Relaxed structures: Pm-3m ScPt3(100) on Im-3m W(110)

4 cells of ScPt3(100) on 9 of W(110), with [001] along [1-12]; the film is strained by +3.3% and −2.6% in the plane and +0.1% along its normal. The learned potential PET-MAD placed the film on the substrate, for up to three pairs of terminations. DFT then relaxed up to 6 Å on each side of the interface, with the rest of the substrate held and the rest of the film rigid, and the same atoms of each slab alone.

The interface (36 Pt, 12 Sc and 54 W atoms), relaxed in r2SCAN+rVV10:
102
Lattice="0 7.7376 0 -8.2069 0 0 0 0 38.4" pbc="T T F"
W -7.294 1.292 7.547
W -4.559 1.292 7.547
W -1.823 1.292 7.547
W -8.206 3.872 7.547
W -5.47 3.872 7.547
W -2.735 3.872 7.547
W -6.382 6.451 7.547
W -3.647 6.451 7.547
W -0.911 6.451 7.547
W -8.206 0.001 9.698
W -5.47 0.001 9.698
W -2.734 0.001 9.698
W -6.382 2.58 9.698
W -3.646 2.58 9.698
W -0.911 2.58 9.698
W -7.294 5.16 9.698
W -4.558 5.16 9.698
W -1.823 5.16 9.698
W -7.295 1.29 11.926
W -4.559 1.29 11.926
W -1.824 1.29 11.926
W -5.471 3.869 11.926
W -2.736 3.869 11.926
W 0 3.869 11.926
W -6.383 6.448 11.926
W -3.647 6.448 11.926
W -0.912 6.448 11.926
W -2.732 0.004 14.162
W -0.003 0 14.156
W -6.385 2.578 14.155
W -3.646 2.579 14.156
W -0.913 2.578 14.165
W -7.3 5.152 14.161
W -4.555 5.16 14.152
W -1.822 5.155 14.156
W -5.475 7.733 14.151
W -7.303 1.288 16.392
W -4.56 1.29 16.378
W -1.825 1.299 16.415
W -5.47 3.868 16.377
W -2.73 3.865 16.396
W 0 3.852 16.41
W -6.389 6.428 16.372
W -0.913 6.445 16.396
W -3.643 6.465 16.376
W -4.548 5.209 18.547
W -5.487 7.694 18.542
W -6.346 2.572 18.589
W -3.688 2.581 18.594
W -7.313 5.103 18.637
W -1.845 5.167 18.566
W -8.181 7.715 18.562
W -2.723 0.045 18.653
W -0.909 2.569 18.743
Pt -6.946 6.562 20.744
Pt -4.874 0.764 20.838
Pt -5.085 4.299 20.822
Pt -0.818 4.483 20.842
Pt -3.022 6.271 20.758
Pt -0.958 0.607 20.855
Pt -7.15 2.5 20.997
Pt -2.828 2.577 20.991
Pt -4.993 6.407 22.808
Pt -0.886 6.408 22.83
Sc -7.032 0.594 22.922
Sc -2.942 0.579 22.892
Pt -4.992 2.539 22.934
Sc -7.034 4.501 22.88
Sc -2.95 4.482 22.919
Pt -0.888 2.543 22.958
Pt -4.988 0.587 24.858
Pt -0.885 0.588 24.87
Pt -7.037 2.547 24.868
Pt -2.944 2.533 24.868
Pt -4.993 4.492 24.856
Pt -0.887 4.492 24.868
Pt -7.04 6.404 24.851
Pt -2.939 6.41 24.852
Sc -7.043 0.604 26.837
Sc -2.94 0.604 26.837
Pt -4.989 2.54 26.835
Pt -0.885 2.54 26.835
Sc -7.043 4.473 26.837
Sc -2.94 4.473 26.837
Pt -4.989 6.409 26.835
Pt -0.885 6.409 26.835
Pt -4.989 0.606 28.831
Pt -0.886 0.606 28.831
Pt -7.04 2.539 28.834
Pt -2.937 2.539 28.834
Pt -4.989 4.474 28.831
Pt -0.886 4.474 28.831
Pt -7.04 6.408 28.834
Pt -2.937 6.408 28.834
Sc -7.041 0.604 30.847
Sc -2.937 0.604 30.847
Pt -4.993 2.539 30.776
Pt -0.889 2.539 30.776
Sc -7.041 4.473 30.847
Sc -2.937 4.473 30.847
Pt -4.993 6.408 30.776
Pt -0.889 6.408 30.776

The strained slab of Pm-3m ScPt3(100) alone (36 Pt and 12 Sc atoms), relaxed in r2SCAN+rVV10:
48
Lattice="0 7.7376 0 -8.2069 0 0 0 0 23.04" pbc="T T F"
Pt -4.995 0.594 6.609
Pt -0.891 0.593 6.609
Pt -7.047 2.528 6.603
Pt -2.943 2.528 6.602
Pt -4.995 4.463 6.609
Pt -0.892 4.463 6.609
Pt -7.046 6.397 6.603
Pt -2.943 6.397 6.603
Sc -7.047 0.594 8.427
Sc -2.943 0.594 8.427
Sc -7.047 4.463 8.427
Sc -2.943 4.463 8.427
Pt -4.995 2.528 8.499
Pt -0.891 2.528 8.499
Pt -4.995 6.397 8.5
Pt -0.891 6.397 8.5
Pt -4.995 0.594 10.457
Pt -0.891 0.594 10.457
Pt -7.046 2.528 10.468
Pt -2.943 2.528 10.468
Pt -4.995 4.463 10.457
Pt -0.891 4.463 10.457
Pt -7.046 6.397 10.468
Pt -2.943 6.397 10.468
Sc -7.048 0.593 12.434
Sc -2.944 0.593 12.434
Pt -4.993 2.529 12.432
Pt -0.889 2.529 12.432
Sc -7.048 4.462 12.434
Sc -2.944 4.462 12.434
Pt -4.993 6.398 12.432
Pt -0.889 6.398 12.432
Pt -4.993 0.595 14.427
Pt -0.89 0.595 14.427
Pt -7.045 2.528 14.43
Pt -2.941 2.528 14.43
Pt -4.993 4.464 14.427
Pt -0.89 4.464 14.427
Pt -7.045 6.397 14.43
Pt -2.941 6.397 14.43
Sc -7.045 0.593 16.443
Sc -2.942 0.593 16.443
Pt -4.997 2.528 16.372
Pt -0.894 2.528 16.372
Sc -7.045 4.462 16.443
Sc -2.942 4.462 16.443
Pt -4.997 6.397 16.372
Pt -0.894 6.397 16.372

The interface (36 Pt, 12 Sc and 54 W atoms), relaxed in r2SCAN+rVV10:
102
Lattice="0 7.7376 0 -8.2069 0 0 0 0 38.4" pbc="T T F"
W -7.294 1.292 7.543
W -4.559 1.292 7.543
W -1.823 1.292 7.543
W -8.206 3.872 7.543
W -5.47 3.872 7.543
W -2.735 3.872 7.543
W -6.382 6.451 7.543
W -3.647 6.451 7.543
W -0.911 6.451 7.543
W -8.206 0.001 9.694
W -5.47 0.001 9.694
W -2.734 0.001 9.694
W -6.382 2.58 9.694
W -3.646 2.58 9.694
W -0.911 2.58 9.694
W -7.294 5.16 9.694
W -4.558 5.16 9.694
W -1.823 5.16 9.694
W -7.295 1.29 11.922
W -4.559 1.29 11.922
W -1.824 1.29 11.922
W -5.471 3.869 11.922
W -2.736 3.869 11.922
W 0 3.869 11.922
W -6.383 6.448 11.922
W -3.647 6.448 11.922
W -0.912 6.448 11.922
W -6.381 2.578 14.149
W -7.298 5.159 14.149
W -5.468 0 14.153
W -2.736 0 14.153
W -0.004 -0.001 14.153
W -3.641 2.579 14.159
W -0.915 2.577 14.156
W -4.557 5.16 14.156
W -1.831 5.158 14.159
W -7.296 1.296 16.381
W -4.552 1.291 16.383
W -1.826 1.293 16.418
W -5.468 3.881 16.371
W -2.736 3.869 16.402
W -0.004 3.856 16.371
W -6.383 6.442 16.381
W -3.646 6.444 16.418
W -0.919 6.447 16.383
W -5.508 0.023 18.554
W -3.681 2.539 18.608
W -0.929 2.507 18.629
W -6.378 2.619 18.561
W -7.301 5.118 18.56
W -4.543 5.231 18.629
W -1.791 5.198 18.608
W -8.171 7.714 18.554
W -2.736 0 18.692
Pt -7.015 1.682 20.866
Pt -2.634 2.054 20.939
Pt -2.84 5.686 20.939
Pt -6.666 6.061 20.863
Sc -4.944 3.793 21.124
Sc -0.531 3.948 21.124
Sc -4.587 0.098 21.182
Sc -0.886 7.643 21.183
Pt -6.841 0.001 23.042
Pt -0.672 1.934 23.016
Pt -4.8 1.952 23.044
Pt -6.841 3.87 23.002
Pt -2.738 3.87 22.992
Pt -4.803 5.807 23.015
Pt -0.676 5.788 23.044
Pt -2.737 0.001 23.088
Sc -0.669 0.01 25.041
Pt -6.835 1.943 25.018
Pt -2.734 1.95 25.017
Sc -4.78 3.882 25.034
Sc -0.696 3.859 25.035
Pt -6.847 5.797 25.018
Pt -2.741 5.79 25.017
Sc -4.806 7.731 25.041
Pt -6.842 0.001 26.991
Pt -2.738 0.001 26.991
Pt -4.789 1.936 26.991
Pt -0.686 1.936 26.991
Pt -6.842 3.87 26.991
Pt -2.738 3.87 26.991
Pt -4.789 5.805 26.991
Pt -0.686 5.805 26.991
Sc -4.787 0.002 29.014
Sc -0.683 0.002 29.014
Pt -6.842 1.936 28.951
Pt -2.739 1.936 28.951
Sc -4.787 3.871 29.014
Sc -0.683 3.871 29.014
Pt -6.842 5.805 28.951
Pt -2.739 5.805 28.951
Pt -6.842 0.002 30.869
Pt -2.739 0.002 30.869
Pt -4.79 1.936 30.861
Pt -0.687 1.936 30.861
Pt -6.842 3.87 30.869
Pt -2.739 3.87 30.869
Pt -4.79 5.805 30.861
Pt -0.687 5.805 30.861

The strained slab of Pm-3m ScPt3(100) alone (36 Pt and 12 Sc atoms), relaxed in r2SCAN+rVV10:
48
Lattice="0 7.7376 0 -8.2069 0 0 0 0 23.04" pbc="T T F"
Sc -4.791 -0.001 6.664
Sc -0.688 -0.001 6.664
Pt -6.844 1.934 6.693
Pt -2.74 1.934 6.693
Sc -4.791 3.868 6.664
Sc -0.688 3.868 6.664
Pt -6.844 5.803 6.693
Pt -2.74 5.803 6.693
Pt -6.843 -0.001 8.62
Pt -2.74 -0.001 8.62
Pt -4.792 1.934 8.604
Pt -0.688 1.934 8.604
Pt -6.843 3.868 8.62
Pt -2.74 3.868 8.62
Pt -4.792 5.803 8.604
Pt -0.688 5.803 8.604
Sc -4.792 -0.001 10.604
Sc -0.688 -0.001 10.604
Pt -6.843 1.934 10.584
Pt -2.74 1.934 10.584
Sc -4.792 3.868 10.604
Sc -0.688 3.868 10.604
Pt -6.843 5.802 10.584
Pt -2.74 5.802 10.584
Pt -4.791 1.934 12.563
Pt -0.688 1.934 12.563
Pt -6.844 3.868 12.563
Pt -2.74 3.868 12.563
Pt -4.791 5.803 12.563
Pt -0.688 5.803 12.563
Pt -6.844 7.737 12.563
Pt -2.74 7.737 12.563
Pt -6.844 1.934 14.524
Pt -2.741 1.934 14.524
Pt -6.844 5.803 14.524
Pt -2.741 5.803 14.524
Sc -4.789 0 14.587
Sc -0.685 0 14.587
Sc -4.789 3.869 14.587
Sc -0.685 3.869 14.587
Pt -6.845 0 16.442
Pt -2.741 0 16.442
Pt -4.792 1.934 16.433
Pt -0.689 1.934 16.433
Pt -6.845 3.869 16.442
Pt -2.741 3.869 16.442
Pt -4.792 5.803 16.433
Pt -0.689 5.803 16.433
